Relaxed structures from a DFT study of atomic Ni adsorbed on Al/Ni-terminated NiAl(110) precovered with 6.4 CH per nm²

They can include metastable forms and reference structures, such as a clean host or a free molecule. Learned potentials proposed many of the starting structures, and made any amorphous part.

A slab (Al32C6H6Ni33), relaxed in rev-vdW-DF2 with the first 32 atoms held:
77
Lattice="9.9787 0 0 -3.3262 9.408 0 0 0 22.5" pbc="T T F"
Ni 0 0 6
Al 2.495 0 6
Ni 4.989 0 6
Al 7.484 0 6
Al -0.832 2.352 6
Ni 1.663 2.352 6
Al 4.158 2.352 6
Ni 6.652 2.352 6
Ni -1.663 4.704 6
Al 0.832 4.704 6
Ni 3.326 4.704 6
Al 5.821 4.704 6
Al -2.495 7.056 6
Ni 0 7.056 6
Al 2.495 7.056 6
Ni 4.989 7.056 6
Al 0.832 1.176 8.037
Ni 3.326 1.176 8.037
Al 5.821 1.176 8.037
Ni 8.316 1.176 8.037
Ni 0 3.528 8.037
Al 2.495 3.528 8.037
Ni 4.989 3.528 8.037
Al 7.484 3.528 8.037
Al -0.832 5.88 8.037
Ni 1.663 5.88 8.037
Al 4.158 5.88 8.037
Ni 6.653 5.88 8.037
Ni -1.663 8.232 8.037
Al 0.832 8.232 8.037
Ni 3.326 8.232 8.037
Al 5.821 8.232 8.037
Al 2.503 0.015 10.037
Al 0.835 4.697 10.049
Ni 8.31 4.674 10.039
Al 7.482 7.046 9.996
Ni -0.006 7.088 10.03
Al 2.505 7.085 10.048
Ni 6.616 9.386 10.028
Ni 4.985 0.021 10.108
Al -0.827 2.36 10.057
Ni 1.657 2.365 10.065
Al 4.14 2.36 10.069
Ni 3.357 4.723 10.076
Al 5.835 4.677 10.062
Ni 4.97 7.032 10.086
Al 4.148 9.402 10.056
Ni 6.67 2.331 10.163
Ni 1.428 6.069 11.946
Al 0.827 1.004 11.99
Ni -1.826 8.134 12.041
Ni -0.019 3.55 12.14
Al -0.877 5.886 12.139
Ni 6.768 6.12 12.068
Al 6.015 0.997 12.225
Ni 3.651 1.251 12.239
Ni 4.957 3.266 12.155
Al 7.459 3.651 12.187
Al 4.455 5.748 12.245
Al 0.639 8.315 12.186
Al 5.671 8.291 12.161
Ni 8.474 1.476 12.254
Al 2.5 3.969 12.322
Ni 3.045 7.867 12.345
C 5.997 4.657 13.103
C 4.179 9.33 13.112
C 2.37 0.102 13.152
C 2.809 6.096 13.236
C -0.125 2.15 13.483
C 3.669 2.717 13.483
Ni 1.795 2.152 13.593
H 5.922 4.718 14.201
H -0.952 9.241 14.224
H 4.255 9.315 14.213
H 2.594 6.076 14.315
H -0.556 2.179 14.499
H 4.069 2.742 14.511

A slab (Al32C6H6Ni33), relaxed in rev-vdW-DF2 with the first 32 atoms held:
77
Lattice="9.9787 0 0 -3.3262 9.408 0 0 0 22.5" pbc="T T F"
Ni 0 0 6
Al 2.495 0 6
Ni 4.989 0 6
Al 7.484 0 6
Al -0.832 2.352 6
Ni 1.663 2.352 6
Al 4.158 2.352 6
Ni 6.652 2.352 6
Ni -1.663 4.704 6
Al 0.832 4.704 6
Ni 3.326 4.704 6
Al 5.821 4.704 6
Al -2.495 7.056 6
Ni 0 7.056 6
Al 2.495 7.056 6
Ni 4.989 7.056 6
Al 0.832 1.176 8.037
Ni 3.326 1.176 8.037
Al 5.821 1.176 8.037
Ni 8.316 1.176 8.037
Ni 0 3.528 8.037
Al 2.495 3.528 8.037
Ni 4.989 3.528 8.037
Al 7.484 3.528 8.037
Al -0.832 5.88 8.037
Ni 1.663 5.88 8.037
Al 4.158 5.88 8.037
Ni 6.653 5.88 8.037
Ni -1.663 8.232 8.037
Al 0.832 8.232 8.037
Ni 3.326 8.232 8.037
Al 5.821 8.232 8.037
Al 2.475 0.023 10.033
Al 7.476 0.028 10.038
Ni 4.989 0.073 10.02
Al -0.8 2.328 10.04
Al 4.125 2.376 10.04
Ni 8.315 4.631 10.02
Al 0.851 4.682 10.034
Al 5.83 4.675 10.04
Ni 0.002 7.056 10.003
Ni 1.663 2.353 10.139
Ni 3.381 4.751 10.072
Al 7.446 6.988 10.08
Al 2.535 7.126 10.084
Ni 4.99 7.054 10.101
Ni 6.598 9.362 10.072
Ni 6.652 2.351 10.152
Ni 1.461 6.058 11.914
Ni -1.46 8.053 11.911
Ni 3.391 1.195 12.091
Ni -0.067 3.507 12.091
Al -0.818 5.782 12.08
Al 0.819 8.328 12.079
Al 5.873 1.03 12.178
Ni 8.407 1.451 12.153
Ni 4.895 3.248 12.155
Al 7.432 3.67 12.178
Al 4.531 5.749 12.24
Al 5.442 8.361 12.242
Al 0.787 0.705 12.284
Al 2.536 3.994 12.281
Ni 6.914 6.303 12.566
Ni 3.059 7.808 12.591
C 6 4.644 13.146
C 7.303 0.059 13.154
C 2.832 5.961 13.221
C -2.834 8.144 13.217
C -0.229 2.123 13.451
Ni 1.662 2.351 13.547
C 3.552 2.579 13.451
H 7.428 0.146 14.246
H 5.876 4.565 14.24
H 2.613 5.893 14.299
H -2.615 8.205 14.295
H -0.697 2.096 14.451
H 4.021 2.604 14.451

A slab (Al32C6H6Ni33), relaxed in rev-vdW-DF2 with the first 32 atoms held:
77
Lattice="9.9787 0 0 -3.3262 9.408 0 0 0 22.5" pbc="T T F"
Ni 0 0 6
Al 2.495 0 6
Ni 4.989 0 6
Al 7.484 0 6
Al -0.832 2.352 6
Ni 1.663 2.352 6
Al 4.158 2.352 6
Ni 6.652 2.352 6
Ni -1.663 4.704 6
Al 0.832 4.704 6
Ni 3.326 4.704 6
Al 5.821 4.704 6
Al -2.495 7.056 6
Ni 0 7.056 6
Al 2.495 7.056 6
Ni 4.989 7.056 6
Al 0.832 1.176 8.037
Ni 3.326 1.176 8.037
Al 5.821 1.176 8.037
Ni 8.316 1.176 8.037
Ni 0 3.528 8.037
Al 2.495 3.528 8.037
Ni 4.989 3.528 8.037
Al 7.484 3.528 8.037
Al -0.832 5.88 8.037
Ni 1.663 5.88 8.037
Al 4.158 5.88 8.037
Ni 6.653 5.88 8.037
Ni -1.663 8.232 8.037
Al 0.832 8.232 8.037
Ni 3.326 8.232 8.037
Al 5.821 8.232 8.037
Al 2.521 0.012 10.047
Al 7.482 7.039 9.983
Al 2.493 7.063 9.997
Ni 6.645 9.387 10.01
Ni 4.987 0.041 10.1
Al 7.486 0.005 10.068
Al 4.137 2.347 10.071
Al 9.131 2.348 10.07
Ni 1.659 2.383 10.067
Ni 6.647 2.355 10.129
Ni -1.641 4.689 10.084
Al 0.821 4.719 10.074
Ni 3.317 4.683 10.095
Al 5.816 4.703 10.069
Ni -0.009 7.07 10.056
Ni 4.99 7.055 10.053
Al 0.834 1.018 11.977
Ni 3.25 8.04 12.049
Ni -1.769 8.122 11.993
Ni 1.829 6.09 12.076
Ni 6.788 6.118 12.062
Al 6.037 1.067 12.229
Ni 4.882 3.295 12.154
Ni -0.209 3.47 12.17
Al 2.336 3.713 12.235
Al 7.336 3.668 12.188
Al 4.276 5.821 12.185
Al -0.775 5.902 12.191
Al 0.778 8.268 12.161
Al 5.731 8.296 12.167
Ni 3.694 1.195 12.253
Ni 8.464 1.473 12.309
C 5.827 4.768 13.071
C 0.736 4.893 13.096
C 4.222 9.365 13.102
C 2.414 0.018 13.165
C -0.056 2.089 13.502
C 3.603 2.731 13.486
Ni 1.9 1.845 13.723
H 5.823 4.812 14.173
H 0.841 4.853 14.192
H -0.874 9.028 14.201
H 4.204 9.239 14.198
H -0.451 2.222 14.523
H 4.022 2.815 14.504

A slab (Al32C6H6Ni33), relaxed in rev-vdW-DF2 with the first 32 atoms held:
77
Lattice="9.9787 0 0 -3.3262 9.408 0 0 0 22.5" pbc="T T F"
Ni 0 0 6
Al 2.495 0 6
Ni 4.989 0 6
Al 7.484 0 6
Al -0.832 2.352 6
Ni 1.663 2.352 6
Al 4.158 2.352 6
Ni 6.652 2.352 6
Ni -1.663 4.704 6
Al 0.832 4.704 6
Ni 3.326 4.704 6
Al 5.821 4.704 6
Al -2.495 7.056 6
Ni 0 7.056 6
Al 2.495 7.056 6
Ni 4.989 7.056 6
Al 0.832 1.176 8.037
Ni 3.326 1.176 8.037
Al 5.821 1.176 8.037
Ni 8.316 1.176 8.037
Ni 0 3.528 8.037
Al 2.495 3.528 8.037
Ni 4.989 3.528 8.037
Al 7.484 3.528 8.037
Al -0.832 5.88 8.037
Ni 1.663 5.88 8.037
Al 4.158 5.88 8.037
Ni 6.653 5.88 8.037
Ni -1.663 8.232 8.037
Al 0.832 8.232 8.037
Ni 3.326 8.232 8.037
Al 5.821 8.232 8.037
Ni 5.007 -0.001 10.043
Al -0.819 2.347 10.042
Ni 6.644 2.381 10.029
Al 0.836 4.69 9.991
Al 5.812 4.727 10.012
Al 2.51 0.007 10.059
Al 7.504 0.008 10.093
Ni 1.667 2.329 10.106
Al 4.132 2.353 10.061
Ni -1.665 4.708 10.081
Ni 3.337 4.702 10.088
Ni -0.003 7.044 10.053
Al 2.501 7.061 10.051
Ni 4.968 7.063 10.081
Al 7.484 7.051 10.073
Ni 6.641 9.39 10.139
Ni 1.604 5.805 11.935
Al 5.82 1.302 12.002
Al 7.658 3.383 12.139
Ni 5.219 3.582 12.071
Ni 0.129 3.734 12.064
Ni 6.649 5.547 12.115
Al 0.855 8.092 12.11
Ni 3.351 8.22 12.127
Ni -1.628 8.493 12.138
Ni 2.965 1.148 12.244
Al 0.612 1.288 12.207
Al 2.575 3.514 12.206
Al -0.897 5.945 12.223
Al 4.002 5.923 12.239
Al 5.919 8.019 12.195
Ni 8.141 0.755 12.435
C 9.107 2.335 13.113
C 7.495 6.996 13.093
C 4.245 2.272 13.187
C 5.329 4.998 13.34
C -0.371 9.059 13.469
C 6.69 0.156 13.558
Ni 4.783 0.309 13.674
H -0.855 2.461 14.208
H 4.175 2.573 14.249
H 7.501 7.004 14.195
H 5.473 4.864 14.421
H -0.763 8.988 14.498
H 7.107 0.033 14.574

A slab (Al32C6H6Ni32), relaxed in rev-vdW-DF2 with the first 32 atoms held:
76
Lattice="9.9787 0 0 -3.3262 9.408 0 0 0 22.5" pbc="T T F"
Ni 0 0 6
Al 2.495 0 6
Ni 4.989 0 6
Al 7.484 0 6
Al -0.832 2.352 6
Ni 1.663 2.352 6
Al 4.158 2.352 6
Ni 6.652 2.352 6
Ni -1.663 4.704 6
Al 0.832 4.704 6
Ni 3.326 4.704 6
Al 5.821 4.704 6
Al -2.495 7.056 6
Ni 0 7.056 6
Al 2.495 7.056 6
Ni 4.989 7.056 6
Al 0.832 1.176 8.037
Ni 3.326 1.176 8.037
Al 5.821 1.176 8.037
Ni 8.316 1.176 8.037
Ni 0 3.528 8.037
Al 2.495 3.528 8.037
Ni 4.989 3.528 8.037
Al 7.484 3.528 8.037
Al -0.832 5.88 8.037
Ni 1.663 5.88 8.037
Al 4.158 5.88 8.037
Ni 6.653 5.88 8.037
Ni -1.663 8.232 8.037
Al 0.832 8.232 8.037
Ni 3.326 8.232 8.037
Al 5.821 8.232 8.037
Al 9.147 2.347 10.038
Al 0.833 4.702 9.993
Al 5.831 4.705 10.02
Al 2.503 7.062 10.021
Al -0.82 9.402 10.021
Ni 4.998 0.019 10.083
Al 7.503 0.019 10.065
Ni 6.61 2.319 10.101
Ni 1.67 2.351 10.082
Al 4.14 2.356 10.076
Ni -1.654 4.703 10.086
Ni 3.336 4.702 10.066
Al -2.473 7.043 10.067
Ni 0.032 7.069 10.075
Ni 4.985 7.05 10.054
Ni 6.651 9.387 10.088
Ni 1.639 5.825 11.925
Ni 0.12 3.727 12.048
Ni 3.473 8.137 11.99
Ni 3.026 1.105 12.097
Ni 5.269 3.631 12.104
Ni 6.728 5.556 12.108
Ni -1.647 8.521 12.105
Al 0.624 1.272 12.164
Al 7.65 3.338 12.153
Al 2.533 3.538 12.215
Al 4.048 5.88 12.203
Al -0.831 5.981 12.23
Al 5.961 8.017 12.19
Al 1.037 8.137 12.239
Al 5.546 1.285 12.284
Ni 8.142 0.722 12.376
C 9.111 2.297 13.09
C 4.027 2.472 13.091
C -2.412 7.016 13.097
C 6.636 0.05 13.338
C 5.407 5.054 13.344
C -0.303 9.071 13.318
H -0.807 2.384 14.187
H 4.055 2.443 14.192
H -2.429 7.031 14.197
H 5.537 4.965 14.431
H -0.439 9.178 14.403
H 3.327 9.211 14.408
